Relaxed structures from a DFT study of these cases:
- atomic O on the Si-terminated tetragonal WSi2(112) surface; 1.2 O atoms/nm²
- subsurface interstitial O under the Si-terminated tetragonal WSi2(112) surface; 1.2 O atoms/nm²
- inward diffusion of O at the Si-terminated tetragonal WSi2(112) surface; 1.2 O atoms/nm²
- outward diffusion of O at the Si-terminated tetragonal WSi2(112) surface; 1.2 O atoms/nm²
- the transition state for diffusion of O into the Si-terminated tetragonal WSi2(112) surface; 1.2 O atoms/nm²

They can include metastable forms, forms that only their symmetry keeps from distorting, and reference structures, such as a clean host or a free molecule. Many lattices were held, and may come from another functional. Learned potentials proposed many of the starting structures, and made any amorphous part.

A slab (1 O, 48 Si and 20 W atoms), relaxed in rev-vdW-DF2 with the first 20 atoms held:
69
Lattice="9.1245 0 0 -4.5622 9.0855 0 0 0 24" pbc="T T F"
Si 2.281 3.577 5.5
Si 6.843 3.577 5.5
Si -2.281 8.12 5.5
Si 2.281 8.12 5.5
Si 0 2.423 6.17
Si 4.562 2.423 6.17
Si 0 6.966 6.17
Si 4.562 6.966 6.17
W 2.281 1.302 6.821
W 6.843 1.302 6.821
W -2.281 5.844 6.821
W 2.281 5.844 6.821
Si 0 0.18 7.473
Si 4.562 0.18 7.473
Si 0 4.723 7.473
Si 4.562 4.723 7.473
Si 2.281 3.569 8.143
Si 6.843 3.569 8.143
Si -2.281 8.111 8.143
Si 2.281 8.111 8.143
W -0.001 2.437 8.82
W 4.56 2.44 8.817
W -0.001 6.981 8.819
W 4.561 6.981 8.82
Si 2.279 1.299 9.414
Si 6.843 1.295 9.417
Si -2.281 5.841 9.414
Si 2.28 5.843 9.419
Si 0.001 0.154 10.119
Si 4.569 0.155 10.112
Si 0.003 4.699 10.125
Si 4.564 4.697 10.106
W 2.266 3.568 10.762
W 6.858 3.571 10.762
W -2.284 8.112 10.764
W 2.282 8.113 10.776
Si 4.557 2.445 11.45
Si 0.008 6.99 11.449
Si -0.006 2.443 11.464
Si 4.562 6.978 11.457
Si 2.276 1.285 12.078
Si 6.825 1.307 12.098
Si -2.287 5.83 12.082
Si 2.301 5.837 12.103
W 4.552 0.159 12.74
W 4.563 4.68 12.713
W -0.034 0.149 12.768
W 0.016 4.732 12.79
Si 2.279 3.495 13.343
Si -2.323 8.106 13.345
Si 6.841 3.546 13.362
Si 2.279 8.128 13.414
Si -0.112 7.098 14.122
Si 0.005 2.438 14.199
Si 4.541 2.462 14.221
Si 4.565 6.971 14.24
W 2.248 1.258 14.625
W 2.451 5.611 14.623
W -2.248 5.815 14.623
W 6.798 1.312 14.66
O 1.519 7.347 14.924
Si 4.682 4.673 15.349
Si 8.986 0.233 15.448
Si 4.484 0.29 15.476
Si 0.025 4.742 15.481
Si 2.43 3.413 15.889
Si 7.062 3.47 15.861
Si -2.661 8.081 15.862
Si -0.679 7.081 16.703

A slab (1 O, 48 Si and 20 W atoms), relaxed in rev-vdW-DF2 with the first 20 atoms held:
69
Lattice="9.1245 0 0 -4.5622 9.0855 0 0 0 24" pbc="T T F"
Si 2.281 3.577 5.5
Si 6.843 3.577 5.5
Si -2.281 8.12 5.5
Si 2.281 8.12 5.5
Si 0 2.423 6.17
Si 4.562 2.423 6.17
Si 0 6.966 6.17
Si 4.562 6.966 6.17
W 2.281 1.302 6.821
W 6.843 1.302 6.821
W -2.281 5.844 6.821
W 2.281 5.844 6.821
Si 0 0.18 7.473
Si 4.562 0.18 7.473
Si 0 4.723 7.473
Si 4.562 4.723 7.473
Si 2.281 3.569 8.143
Si 6.843 3.569 8.143
Si -2.281 8.111 8.143
Si 2.281 8.111 8.143
W -0.007 2.437 8.813
W 4.563 2.444 8.819
W 4.56 6.979 8.847
W -0.003 6.979 8.857
Si 2.274 1.307 9.408
Si 6.844 1.295 9.415
Si -2.27 5.83 9.422
Si 2.285 5.843 9.43
Si 0 0.161 10.113
Si 4.571 0.189 10.102
Si -0.005 4.656 10.092
Si 4.563 4.694 10.114
W -2.345 8.133 10.685
W 2.282 3.57 10.775
W 6.87 3.554 10.759
W 2.256 8.102 10.803
Si 0.092 6.816 11.422
Si 0.018 2.438 11.47
Si 4.586 2.479 11.461
Si 4.554 6.969 11.492
Si 2.283 1.318 12.087
Si 6.902 1.305 12.089
Si -2.359 5.713 12.104
Si 2.304 5.821 12.159
O -1.046 7.87 12.363
W 0.039 0.124 12.742
W 4.703 0.373 12.794
W 0.009 4.675 12.764
W 4.545 4.685 12.766
Si 2.281 3.529 13.38
Si 6.871 3.527 13.389
Si 2.265 8.071 13.402
Si -2.431 7.99 13.534
Si 0.019 2.394 14.234
Si 4.584 2.471 14.269
Si 4.537 6.96 14.309
W 2.32 1.207 14.648
W 6.859 1.232 14.687
W -2.28 5.774 14.687
W 2.308 5.766 14.712
Si 0.066 6.885 14.698
Si 0.059 0.154 15.381
Si 4.606 0.159 15.389
Si 0.007 4.575 15.415
Si 4.569 4.679 15.396
Si 2.315 3.404 15.907
Si 6.757 3.43 15.919
Si -2.082 7.988 16.003
Si 2.508 7.995 15.965

A slab (1 O, 48 Si and 20 W atoms), relaxed in rev-vdW-DF2 with the first 20 atoms held:
69
Lattice="9.1245 0 0 -4.5622 9.0855 0 0 0 24" pbc="T T F"
Si 2.281 3.577 5.5
Si 6.843 3.577 5.5
Si -2.281 8.12 5.5
Si 2.281 8.12 5.5
Si 0 2.423 6.17
Si 4.562 2.423 6.17
Si 0 6.966 6.17
Si 4.562 6.966 6.17
W 2.281 1.302 6.821
W 6.843 1.302 6.821
W -2.281 5.844 6.821
W 2.281 5.844 6.821
Si 0 0.18 7.473
Si 4.562 0.18 7.473
Si 0 4.723 7.473
Si 4.562 4.723 7.473
Si 2.281 3.569 8.143
Si 6.843 3.569 8.143
Si -2.281 8.111 8.143
Si 2.281 8.111 8.143
W 0.003 2.431 8.811
W 4.561 2.439 8.803
W -0.002 6.985 8.801
W 4.565 6.985 8.827
Si 2.281 1.303 9.421
Si 6.846 1.304 9.42
Si -2.28 5.843 9.426
Si 2.278 5.844 9.427
Si 0.001 0.15 10.113
Si 4.569 0.168 10.119
Si 0.001 4.686 10.089
Si 4.562 4.697 10.109
W 2.284 3.574 10.759
W 6.848 3.578 10.758
W -2.261 8.108 10.795
W 2.263 8.104 10.779
Si 4.561 2.468 11.437
Si -0.014 6.937 11.421
Si 0.01 2.436 11.46
Si 4.559 6.969 11.46
Si 2.3 1.287 12.096
Si 6.851 1.31 12.095
Si -2.277 5.816 12.14
Si 2.244 5.84 12.138
W 0.003 0.14 12.727
W 4.603 0.264 12.703
W -0.002 4.608 12.709
W 4.556 4.71 12.747
Si 2.28 3.542 13.366
Si 6.843 3.541 13.374
Si -2.266 8.036 13.371
Si 2.345 8.098 13.355
O -0.289 7.431 13.48
Si 0.011 2.397 14.171
Si 4.579 2.478 14.152
Si 4.567 7.004 14.253
W 2.294 1.221 14.669
W 6.842 1.247 14.691
W -2.331 5.756 14.744
W 2.288 5.802 14.701
Si 0.023 6.993 15.124
Si 0.042 4.586 15.296
Si 0.016 0.205 15.354
Si 4.574 0.349 15.446
Si 4.561 4.698 15.377
Si 2.492 3.426 15.895
Si 6.984 3.43 15.922
Si -2.369 7.991 15.909
Si 2.445 8.012 15.901
